Relaxed structures from a DFT study of these cases:
- N on O's site near the interface of amorphous HfO2 on amorphous InGaZn4O7
- N on O's site with added H near the interface of amorphous HfO2 on amorphous InGaZn4O7

They can include metastable forms and reference structures, such as a clean host or a free molecule. Learned potentials proposed many of the starting structures, and made any amorphous part.

A periodic cell (Ga11Hf40In11NO156Zn44, charge +3), relaxed in r2SCAN:
263
Lattice="11 0 0 0 11 0 0 0 26.5684" pbc="T T T"
O 4.444 8.62 0.013
O 2.983 6.472 0.579
O 10.977 7.142 0.573
In 1.478 2.559 0.837
O 6.799 8.997 0.877
O 9.711 9.516 0.902
Zn 0.104 10.848 1.006
Zn 7.329 7.131 1.09
Zn 2.842 8.407 1.217
O 1.882 10.032 1.196
O 6.167 5.569 1.299
Zn 5.872 1.818 1.436
O 1.322 4.527 1.418
O 5.168 10.998 1.498
In 7.988 10.555 1.578
Zn 4.392 5.995 1.9
O 10.829 1.603 2.01
Zn 3.304 0.064 2.091
Zn 10.145 7.955 2.181
O 7.754 1.484 2.299
Zn 5.556 9.207 2.424
O 2.586 1.844 2.474
O 5.315 3.276 2.567
O 8.858 4.145 2.652
Zn 6.885 4.343 2.655
O 4.222 7.889 2.687
Ga 9.269 2.383 2.76
O 8.396 7.288 2.784
Zn 1.459 5.269 3.13
O 3.407 5.534 3.616
O 7.017 9.991 3.575
Zn 0.939 1.822 3.713
In 3.667 3.239 3.73
O 0.079 6.505 3.723
O 10.225 9.193 3.922
O 3.9 10.583 3.984
In 8.964 5.72 4.088
O 1.646 3.565 4.332
Zn 5.703 0.231 4.379
Ga 3.679 7.264 4.351
Zn 8.166 8.704 4.432
O 9.907 1.893 4.508
O 7 4.875 4.572
O 2.159 8.363 4.642
Zn 10.073 10.957 4.74
Ga 0.357 7.986 4.803
O 4.925 2.099 5.07
O 1.199 0.326 5.179
Ga 2.686 10.078 5.215
Zn 6.293 3.376 5.482
Zn 0.825 4.684 5.669
O 8.12 7.212 5.676
O 4.917 7.45 5.668
O 9.879 4.967 5.851
Zn 6.387 6.204 5.909
Zn 9.464 3.056 6.105
O 8.889 10.421 6.17
O 5.958 10.855 6.365
O 10.959 7.988 6.59
Ga 1.087 1.384 6.728
O 7.688 2.417 6.749
Zn 4.567 1.255 6.777
O 1.984 5.783 6.758
Zn 5.287 9.009 6.781
O 0.366 3.038 6.918
O 5.413 4.672 6.918
O 3.32 9.656 6.912
Ga 7.626 0.492 6.959
In 9.353 6.62 7.296
O 2.752 1.182 7.503
Zn 3.735 5.387 7.489
Zn 10.167 9.638 7.485
O 10.957 0.465 7.879
Zn 1.579 7.406 7.853
Zn 1.021 4.382 8.212
O 7.825 5.39 8.22
O 6.282 8.28 8.347
In 6.575 3.623 8.407
O 5.192 2.011 8.492
Ga 2.586 10.434 8.499
O 10.862 5.876 8.641
O 7.6 0.216 8.771
O 9.353 8.427 8.842
O 3.405 6.913 8.941
O 1.289 9.11 8.856
O 2.75 4.135 8.981
Zn 3.304 2.315 9.234
Zn 4.606 8.336 9.478
Zn 5.698 0.51 9.59
Ga 0.212 1.034 9.611
In 6.773 6.428 9.639
O 4.113 10.232 9.632
O 10.885 3.093 9.803
In 7.635 9.318 9.831
O 1.974 0.798 9.929
O 5.414 4.86 10.102
O 7.311 2.953 10.382
Ga 10.317 5.81 10.365
O 9.998 0.105 10.535
In 3.363 5.477 10.51
In 10.887 8.938 10.46
Zn 8.184 1.212 10.581
N 10.545 3.79 10.849
O 6.083 7.955 10.877
O 8.55 5.973 10.98
O 3.999 2.081 11.094
O 6.793 10.922 11.131
O 0.43 6.965 11.255
Zn 5.514 3.268 11.391
O 8.965 8.894 11.538
Zn 8.18 4.157 11.562
In 3.315 10.959 11.572
O 1.541 9.71 11.876
O 2.127 4.608 12.067
O 3.757 6.82 12.149
Zn 2.15 7.938 12.196
Zn 2.598 2.656 12.366
Zn 9.371 10.629 12.404
Zn 10.435 2.692 12.529
O 8.887 1.537 12.551
Zn 8.404 7.356 12.571
Ga 5.207 7.918 12.632
O 4.699 9.694 12.6
O 0.976 1.68 12.976
Zn 6.363 10.774 13.02
Zn 0.606 5.61 13.057
O 5.076 3.999 13.167
O 8.142 4.066 13.448
O 6.639 7.002 13.405
O 3.639 0.86 13.501
Zn 3.42 5.071 13.627
Zn 1.097 10.781 13.738
O 9.728 6.545 13.796
O 1.497 7.165 13.823
O 6.447 1.617 13.869
Zn 6.437 5.075 13.92
O 10.271 9.893 13.928
Ga 8.134 2.293 14.218
O 10.816 4.046 14.198
O 2.85 3.16 14.339
O 7.248 9.563 14.269
Zn 10.816 8.071 14.432
Zn 4.086 10.211 14.63
Hf 4.701 2.206 14.71
O 4.591 8.153 14.705
O 2.213 9.638 14.902
Hf 1.077 2.594 15.028
Hf 9.244 5.141 15.23
O 9.476 1.463 15.264
O 3.093 5.689 15.442
Hf 8.831 10.244 15.423
Hf 2.666 7.665 15.492
Hf 6.582 7.811 15.532
O 1.087 0.769 15.627
O 7.305 5.807 15.558
O 4.723 0.654 16.046
O 8.141 3.518 15.992
O 5.045 3.73 16.051
O 8.553 8.241 16.067
O 0.73 7.844 16.219
O 7.533 0.451 16.429
O 10.317 9.885 16.696
O 1.768 3.312 16.77
O 9.83 5.88 16.943
Hf 1.378 10.211 16.934
O 5.441 6.589 16.971
O 5.959 9.103 16.996
Hf 3.363 4.612 17.152
O 3.002 8.808 17.2
Hf 8.756 1.953 17.306
Hf 6.609 4.696 17.346
Hf 10.187 7.876 17.511
Hf 5.881 0.08 17.625
O 10.231 3.424 18.021
O 2.014 0.668 18.12
Hf 4.562 7.939 18.185
O 10.269 0.944 18.287
O 7.332 2.991 18.32
O 2.995 6.264 18.275
Hf 0.94 2.259 18.512
O 4.928 4.329 18.486
O 7.754 5.847 18.653
O 0.477 9.233 18.705
O 7.648 0.462 18.856
O 8.805 8.671 18.88
O 4.826 9.898 18.976
O 2.362 3.821 19.134
Hf 9.593 5.048 19.133
O 0.165 6.59 19.089
O 5.177 1.525 19.18
Hf 9.414 10.58 19.593
O 5.678 7.394 19.817
Hf 1.828 5.674 20.035
Hf 4.236 3.264 20.071
Hf 7.715 7.666 20.248
Hf 7.265 2.045 20.313
O 8.685 3.652 20.411
O 0.683 2.02 20.509
Hf 1.208 8.911 20.49
Hf 4.452 0.026 20.555
O 2.763 7.558 20.605
O 10.98 4.649 20.728
O 2.489 10.403 20.658
O 9.027 1.146 20.827
O 9.006 6.377 20.911
O 5.938 3.463 21.087
O 10.923 10.413 21.062
O 3.425 1.729 21.191
O 3.545 4.956 21.173
O 8.396 9.529 21.245
O 6.266 0.532 21.386
Hf 10.064 2.75 21.573
Hf 4.739 7.402 21.66
Hf 1.653 0.832 21.901
O 4.805 9.463 21.85
O 0.007 7.973 22.024
O 6.783 7.966 22.121
O 1.42 5.917 22.294
Hf 10.237 5.901 22.444
O 5.756 5.904 22.624
Hf 6.71 10.014 22.646
O 7.863 2.551 22.665
O 1.71 3.127 22.872
Hf 10.002 9.893 22.89
O 10.861 1.163 22.971
Hf 6.542 4.089 22.962
O 1.549 9.722 23.034
Hf 2.906 4.592 23.092
O 10.327 3.959 23.206
O 3.611 7.395 23.343
O 8.3 5.485 23.441
Hf 1.57 7.684 23.464
O 8.353 10.902 23.534
O 4.624 3.491 23.604
O 2.43 0.95 23.823
O 8.91 8.277 23.765
Hf 7.168 7.104 24.083
O 5.759 0.644 24.219
O 6.158 8.933 24.447
Hf 0.526 2.482 24.514
O 10.984 6.732 24.49
Hf 7.763 1.502 24.619
Hf 4.089 1.894 24.847
O 2.468 5.7 24.761
O 10.777 9.744 24.825
Zn 9.136 4.156 24.881
O 7.187 3.58 24.964
O 9.54 2.144 25.123
Hf 1.866 10.427 25.091
O 5.66 6.118 25.222
O 2.137 8.387 25.299
Hf 3.962 7.137 25.398
O 2.409 2.962 25.541
O 10.988 4.138 25.728
Hf 9.876 8.123 25.661
O 3.715 0.06 25.782
O 8.209 7.032 25.91
O 0.82 0.95 26.042
Hf 5.608 10.204 26
O 7.32 0.399 26.292
Zn 5.939 4.423 26.251
Hf 1.104 5.689 26.336
O 5.132 2.645 26.384

A periodic cell (Ga11Hf40In11NO156Zn44, charge +1), relaxed in r2SCAN:
263
Lattice="11 0 0 0 11 0 0 0 26.5684" pbc="T T T"
O 4.397 8.607 0.077
O 2.942 6.459 0.632
O 10.934 7.124 0.571
In 1.39 2.57 0.835
O 6.745 8.961 0.899
O 9.675 9.492 0.901
Zn 0.073 10.82 1.017
Zn 7.284 7.094 1.083
O 1.844 9.997 1.22
O 6.117 5.537 1.308
Zn 2.815 8.377 1.33
Zn 5.835 1.788 1.448
O 1.276 4.516 1.508
O 5.14 10.967 1.499
In 7.942 10.498 1.609
O 10.773 1.568 2.026
Zn 4.348 5.948 1.957
Zn 3.268 0.072 2.05
Zn 10.121 7.92 2.188
O 7.693 1.415 2.367
O 2.533 1.844 2.45
Zn 5.474 9.137 2.457
O 5.264 3.245 2.564
O 8.819 4.073 2.604
Zn 6.838 4.301 2.654
O 8.371 7.228 2.747
Ga 9.214 2.315 2.808
O 4.149 7.806 2.776
Zn 1.376 5.148 3.29
O 3.359 5.427 3.629
O 6.974 9.915 3.572
Zn 0.904 1.788 3.704
In 3.625 3.187 3.75
O 0.032 6.498 3.662
O 10.193 9.155 3.92
O 3.894 10.559 3.911
In 8.966 5.641 4.029
Zn 5.696 0.224 4.325
Zn 8.139 8.636 4.415
O 1.619 3.465 4.477
Ga 3.556 7.119 4.466
O 9.858 1.821 4.551
O 7.014 4.774 4.575
O 2.116 8.361 4.611
Ga 0.334 7.937 4.784
Zn 10.063 10.888 4.802
O 4.9 2.027 5.036
O 1.188 0.32 5.114
Ga 2.667 10.073 5.135
Zn 6.269 3.291 5.474
O 8.117 7.099 5.583
O 4.937 7.391 5.612
O 9.946 4.836 5.762
Zn 6.355 6.102 5.899
Zn 0.938 4.54 6.009
Zn 9.439 2.984 6.168
O 8.843 10.269 6.181
O 5.961 10.834 6.311
O 2.17 5.949 6.393
O 10.928 7.879 6.563
Zn 5.293 8.989 6.636
Zn 4.527 1.176 6.742
Ga 1.042 1.36 6.688
O 7.655 2.321 6.739
O 3.369 9.759 6.819
Ga 7.621 0.406 6.939
O 5.319 4.553 6.873
O 0.28 2.965 7.127
In 9.362 6.409 7.126
O 2.713 1.234 7.447
Zn 3.624 5.255 7.477
Zn 10.101 9.412 7.503
O 0.051 0.142 7.688
Zn 1.551 7.242 7.797
O 7.752 5.278 8.003
O 6.251 8.264 8.183
In 6.511 3.535 8.38
Ga 2.569 10.474 8.416
O 5.104 1.96 8.469
O 10.893 5.902 8.589
O 7.619 0.117 8.761
O 9.187 8.063 8.778
O 1.476 8.988 8.821
O 3.362 6.864 8.852
Zn 0.528 4.055 8.96
O 2.507 4.147 8.961
Zn 3.175 2.335 9.189
Zn 4.535 8.345 9.256
Ga 0.025 0.764 9.422
In 6.713 6.349 9.407
Zn 5.698 0.476 9.508
O 9.752 2.115 9.564
O 4.092 10.25 9.566
O 1.836 0.76 9.834
In 7.595 9.257 9.801
O 5.275 4.87 9.948
Ga 9.957 6.768 9.966
O 7.212 3.069 10.382
N 10.353 3.286 10.359
Zn 8.079 1.321 10.533
In 3.254 5.526 10.463
O 10.287 10.482 10.469
O 6.033 7.881 10.594
O 8.457 6.034 10.8
In 0.742 9.048 10.751
O 3.925 2.156 11.079
O 6.663 10.999 11.131
Zn 8.707 4.127 11.216
O 0.276 7.092 11.196
Zn 5.536 3.387 11.344
O 8.604 8.776 11.545
In 3.544 0.065 11.569
Zn 10.775 2.315 11.944
O 2.074 4.7 12.069
O 3.893 6.677 12.176
O 1.891 9.916 12.207
Zn 9.295 10.406 12.207
O 9.075 1.364 12.324
Zn 2.596 2.823 12.31
Ga 5.404 7.745 12.286
O 4.6 9.368 12.431
Zn 8.473 7.199 12.556
Zn 0.679 5.9 12.887
Zn 6.175 10.825 13.043
O 1.117 1.722 13.051
Zn 2.952 8.435 13.057
O 5.222 4.028 13.154
O 8.42 4.096 13.257
O 6.652 7.023 13.386
O 4.261 0.653 13.516
Zn 3.583 5.184 13.52
Ga 8.407 2.315 13.839
Zn 6.709 5.019 13.813
O 9.855 6.62 13.785
O 10.254 9.935 13.838
O 6.686 1.726 13.874
O 1.63 7.326 13.864
Zn 1.048 10.863 13.891
O 3.062 3.043 14.266
O 7.129 9.67 14.293
Zn 10.926 8.188 14.399
O 0.015 4.241 14.559
Hf 4.948 2.299 14.686
Hf 1.24 2.733 15.012
O 4.446 8.253 14.97
Zn 4.104 10.285 15.044
O 2.197 9.717 15.078
O 9.432 1.527 15.164
Hf 9.418 5.244 15.308
O 3.142 5.645 15.312
Hf 8.775 10.368 15.323
O 7.395 5.882 15.461
Hf 6.554 7.862 15.458
O 1.048 0.921 15.695
Hf 2.606 7.574 15.817
O 5.193 3.842 16.042
O 8.502 8.351 16.034
O 4.795 0.852 16.149
O 8.29 3.743 16.112
O 0.658 7.852 16.257
O 7.614 0.515 16.526
O 10.286 9.983 16.575
O 1.931 3.345 16.807
O 5.959 9.237 16.947
O 5.684 6.683 17.009
Hf 1.344 10.355 17.001
Hf 3.475 4.667 17.053
O 9.822 6.033 17.094
Hf 8.813 2.092 17.207
Hf 6.699 4.79 17.312
Hf 10.042 8.062 17.442
O 2.961 9.033 17.374
Hf 5.948 0.184 17.696
O 3.111 6.546 17.701
O 10.291 3.557 18.075
Hf 4.655 8.084 18.109
O 2.022 0.781 18.191
O 10.253 1.042 18.274
O 7.323 2.95 18.286
Hf 0.954 2.377 18.55
O 4.936 4.42 18.498
O 0.29 9.394 18.689
O 7.752 5.873 18.758
O 8.719 8.72 18.895
O 7.594 0.403 18.986
O 4.916 9.963 19.014
O 5.165 1.589 19.226
O 2.335 3.978 19.202
Hf 9.604 5.15 19.204
O 0.306 6.763 19.319
Hf 9.414 10.638 19.588
O 5.626 7.447 19.811
Hf 4.236 3.321 20.07
Hf 7.253 2.056 20.311
Hf 1.715 5.629 20.315
Hf 7.675 7.696 20.279
O 8.677 3.671 20.393
Hf 1.12 8.801 20.391
O 0.65 2.055 20.535
Hf 4.397 0.041 20.569
O 2.728 7.5 20.629
O 2.444 10.321 20.62
O 10.925 4.679 20.827
O 9.026 1.16 20.851
O 8.998 6.439 20.967
O 5.926 3.478 21.106
O 10.927 10.373 21.077
O 3.349 1.739 21.152
O 3.56 4.984 21.268
O 8.394 9.538 21.282
O 6.206 0.561 21.424
Hf 10.021 2.774 21.618
Hf 4.694 7.392 21.66
Hf 1.605 0.769 21.867
O 4.737 9.47 21.871
O 0.012 7.974 22.047
O 6.727 8.001 22.134
O 1.393 5.891 22.399
O 5.756 5.906 22.634
Hf 10.146 5.95 22.581
O 7.869 2.555 22.671
Hf 6.629 10.052 22.681
O 1.708 3.183 22.911
Hf 9.937 9.863 22.864
O 10.841 1.162 22.956
Hf 6.552 4.082 22.993
O 1.592 9.722 23.073
Hf 2.939 4.593 23.194
O 10.297 3.971 23.27
O 3.591 7.346 23.374
O 8.254 5.474 23.459
Hf 1.564 7.705 23.487
O 4.64 3.464 23.64
O 8.313 10.864 23.571
O 8.914 8.182 23.727
O 2.362 0.97 23.822
Hf 7.106 7.093 24.075
O 5.744 0.596 24.223
Hf 0.534 2.453 24.502
O 10.967 6.714 24.519
O 6.117 8.909 24.479
Hf 7.759 1.486 24.659
O 2.455 5.676 24.849
O 10.741 9.706 24.802
Hf 4.064 1.866 24.865
O 7.194 3.564 24.992
Zn 9.141 4.101 24.964
O 9.546 2.076 25.123
Hf 1.834 10.415 25.091
O 5.611 6.095 25.231
O 2.114 8.377 25.322
Hf 3.922 7.129 25.456
O 2.405 2.939 25.562
Hf 9.84 8.104 25.666
O 3.685 0.023 25.768
O 10.996 4.079 25.801
O 8.164 7.031 25.901
Hf 5.579 10.177 26.037
O 0.802 0.927 26.06
O 7.298 0.377 26.321
Zn 5.903 4.385 26.26
O 5.111 2.591 26.381
Hf 1.086 5.664 26.413

A periodic cell (Ga11Hf40In11NO156Zn44, net moment 1 μB), relaxed in r2SCAN:
263
Lattice="11 0 0 0 11 0 0 0 26.5684" pbc="T T T"
O 4.384 8.607 0.097
O 10.934 7.113 0.547
O 2.95 6.455 0.637
In 1.438 2.547 0.851
O 6.74 8.96 0.932
O 9.693 9.491 0.875
Zn 0.102 10.81 1.043
Zn 7.315 7.109 1.12
O 1.876 10 1.25
O 6.145 5.553 1.305
Zn 5.884 1.794 1.437
Zn 2.86 8.38 1.425
O 1.259 4.502 1.5
O 5.166 10.98 1.497
In 7.962 10.493 1.61
O 10.832 1.581 2.015
Zn 4.406 6.028 1.988
Zn 3.302 0.087 2.076
Zn 10.145 7.92 2.176
O 7.773 1.436 2.314
O 2.591 1.873 2.47
Zn 5.495 9.144 2.538
O 5.362 3.234 2.577
O 8.87 4.134 2.627
Zn 6.894 4.352 2.668
Ga 9.271 2.373 2.757
O 8.399 7.268 2.788
O 4.168 7.816 2.855
Zn 1.437 5.179 3.268
O 3.435 5.422 3.601
O 0.1 6.558 3.628
O 7.019 9.951 3.585
Zn 0.959 1.887 3.726
In 3.701 3.228 3.748
O 10.232 9.219 3.863
O 3.971 10.626 3.926
In 9.026 5.713 4.094
Zn 5.766 0.279 4.35
O 9.94 1.905 4.491
O 1.693 3.549 4.485
Zn 8.198 8.703 4.483
O 7.059 4.89 4.571
O 2.17 8.419 4.558
Ga 3.53 7.038 4.653
Ga 0.388 8.016 4.738
Zn 10.146 10.976 4.676
O 1.265 0.348 5.098
O 5 2.106 5.058
Ga 2.748 10.087 5.134
Zn 6.348 3.4 5.49
O 5.04 7.466 5.621
O 8.24 7.191 5.703
O 10.008 4.95 5.79
Zn 6.485 6.224 5.945
Zn 1.008 4.734 6.029
Zn 9.567 3.076 6.096
O 8.888 10.442 6.054
O 2.454 6.099 6.182
O 6.04 10.88 6.332
O 0.019 8.015 6.512
Ga 1.168 1.402 6.657
O 7.772 2.447 6.723
Zn 5.381 9.024 6.7
Zn 4.637 1.248 6.757
O 3.45 9.738 6.814
Ga 7.69 0.539 6.91
O 5.488 4.657 6.912
O 0.405 3.016 6.985
In 9.52 6.54 7.338
Zn 10.162 9.612 7.299
O 2.828 1.232 7.44
Zn 3.756 5.322 7.46
O 0.131 0.299 7.736
Zn 1.65 7.268 7.771
O 7.896 5.409 8.227
O 0.304 5.839 8.221
O 6.359 8.289 8.295
In 6.666 3.643 8.405
Ga 2.673 10.438 8.415
O 5.272 2.037 8.454
O 7.712 0.251 8.718
O 9.38 8.435 8.705
Zn 0.66 4.067 8.795
O 3.491 6.843 8.839
O 1.537 9.002 8.788
O 2.69 4.138 8.886
Zn 3.335 2.338 9.182
Zn 4.617 8.323 9.332
Ga 0.281 0.988 9.452
Zn 5.741 0.554 9.578
O 4.22 10.223 9.557
In 6.795 6.434 9.65
In 7.678 9.321 9.747
O 2.064 0.708 9.832
O 10.831 2.689 9.879
O 5.417 4.858 10.065
In 10.95 8.932 10.134
Zn 8.285 1.248 10.438
O 7.395 3.008 10.39
In 3.376 5.463 10.436
O 10.137 10.89 10.36
O 6.014 8.015 10.803
O 4.124 2.022 11.01
O 6.877 10.937 11.056
O 8.18 6.095 11.186
O 0.414 7.229 11.175
Zn 5.609 3.289 11.34
Zn 8.507 4.169 11.454
O 8.943 8.811 11.478
In 3.362 10.931 11.489
Zn 10.776 2.66 11.845
Ga 9.873 6.468 11.781
N 10.444 4.601 11.929
O 1.619 9.824 11.973
O 2.465 4.5 12.101
O 3.645 6.903 12.051
Zn 1.998 7.965 12.203
Zn 9.569 10.579 12.223
O 9.126 1.531 12.293
Zn 2.81 2.558 12.422
Ga 5.108 7.931 12.451
O 4.706 9.707 12.637
Zn 7.987 8.019 12.945
Zn 6.352 10.809 12.908
O 1.044 1.808 13.011
Zn 0.916 5.238 13.128
O 5.224 3.944 13.171
O 3.762 0.921 13.458
O 8.269 4.061 13.504
O 6.368 7.051 13.492
Zn 3.624 5.034 13.675
O 9.485 6.77 13.69
Zn 1.089 10.844 13.707
O 6.587 1.574 13.806
Zn 6.599 5.1 13.796
O 1.422 7.038 13.816
Ga 8.319 2.232 13.85
O 10.247 9.922 13.891
O 7.311 9.542 14.099
O 2.981 3.161 14.435
Zn 10.82 8.092 14.363
Zn 4.046 10.245 14.631
Hf 4.849 2.207 14.703
O 10.991 4.287 14.695
O 4.486 8.258 14.897
O 2.156 9.67 14.926
Hf 1.153 2.651 15.021
O 9.36 1.494 15.188
Hf 9.261 5.223 15.269
O 3.173 5.721 15.441
Hf 8.774 10.282 15.385
Hf 2.589 7.67 15.49
O 1.003 0.819 15.638
O 7.245 5.832 15.554
Hf 6.419 7.75 15.623
O 4.781 0.657 16.035
O 5.119 3.722 16.067
O 8.438 8.296 16.069
O 8.26 3.729 16.2
O 0.638 7.874 16.183
O 7.542 0.422 16.515
O 10.25 9.929 16.642
O 1.86 3.266 16.835
Hf 1.308 10.239 16.914
O 9.777 5.978 17.031
Hf 3.405 4.59 17.14
O 5.407 6.556 17.05
O 5.907 9.083 17.076
Hf 8.762 2.028 17.221
O 2.873 8.764 17.259
Hf 6.629 4.67 17.363
Hf 10.086 7.954 17.485
Hf 5.86 0.057 17.689
O 1.956 0.654 18.127
O 10.262 3.47 18.069
Hf 4.459 7.924 18.239
O 10.183 0.982 18.283
O 7.267 2.848 18.304
O 2.975 6.211 18.287
Hf 0.92 2.271 18.538
O 4.912 4.263 18.512
O 7.707 5.789 18.707
O 0.331 9.315 18.686
O 8.732 8.65 18.899
O 7.52 0.296 18.988
O 4.716 9.882 18.993
O 5.107 1.489 19.218
O 2.325 3.793 19.222
Hf 9.586 5.083 19.168
O 0.197 6.694 19.194
Hf 9.364 10.576 19.585
O 5.64 7.4 19.843
Hf 4.199 3.236 20.107
Hf 1.815 5.656 20.071
Hf 7.221 1.99 20.319
Hf 7.669 7.677 20.305
O 8.653 3.626 20.378
Hf 1.113 8.829 20.428
O 0.638 1.991 20.532
O 2.755 7.561 20.57
O 2.41 10.337 20.622
Hf 4.374 10.985 20.585
O 10.946 4.647 20.749
O 8.992 1.118 20.836
O 8.975 6.382 20.936
O 5.911 3.418 21.111
O 10.887 10.367 21.072
O 3.355 1.681 21.215
O 3.559 4.99 21.192
O 8.368 9.502 21.278
O 6.188 0.512 21.43
Hf 10.011 2.739 21.583
Hf 4.695 7.367 21.684
Hf 1.59 0.75 21.896
O 4.721 9.439 21.897
O 10.969 7.975 22.038
O 6.714 7.978 22.161
O 1.403 5.929 22.298
Hf 10.208 5.889 22.479
O 5.746 5.876 22.634
O 7.862 2.535 22.666
Hf 6.611 10.03 22.724
O 1.719 3.198 22.931
Hf 9.913 9.871 22.875
O 10.825 1.152 22.963
Hf 6.543 4.062 22.984
O 1.595 9.715 23.045
Hf 2.924 4.642 23.135
O 10.3 3.943 23.216
O 8.273 5.481 23.447
O 3.564 7.301 23.362
Hf 1.532 7.692 23.477
O 4.614 3.476 23.623
O 8.298 10.891 23.55
O 2.346 0.971 23.836
O 8.845 8.264 23.776
Hf 7.11 7.074 24.103
O 5.735 0.592 24.224
Hf 0.529 2.456 24.51
O 10.939 6.715 24.468
O 6.083 8.892 24.5
Hf 7.752 1.496 24.665
O 2.429 5.671 24.829
O 10.758 9.694 24.781
Hf 4.06 1.882 24.861
Zn 9.137 4.136 24.912
O 7.178 3.57 24.976
O 9.536 2.097 25.121
Hf 1.838 10.411 25.093
O 5.595 6.1 25.237
O 2.116 8.375 25.301
Hf 3.901 7.136 25.47
O 2.4 2.927 25.587
Hf 9.835 8.101 25.654
O 3.682 0.03 25.769
O 10.986 4.1 25.754
O 8.17 7.01 25.919
O 0.797 0.911 26.057
Hf 5.568 10.174 26.066
O 7.307 0.36 26.311
Zn 5.901 4.398 26.27
O 5.117 2.596 26.374
Hf 1.089 5.649 26.417
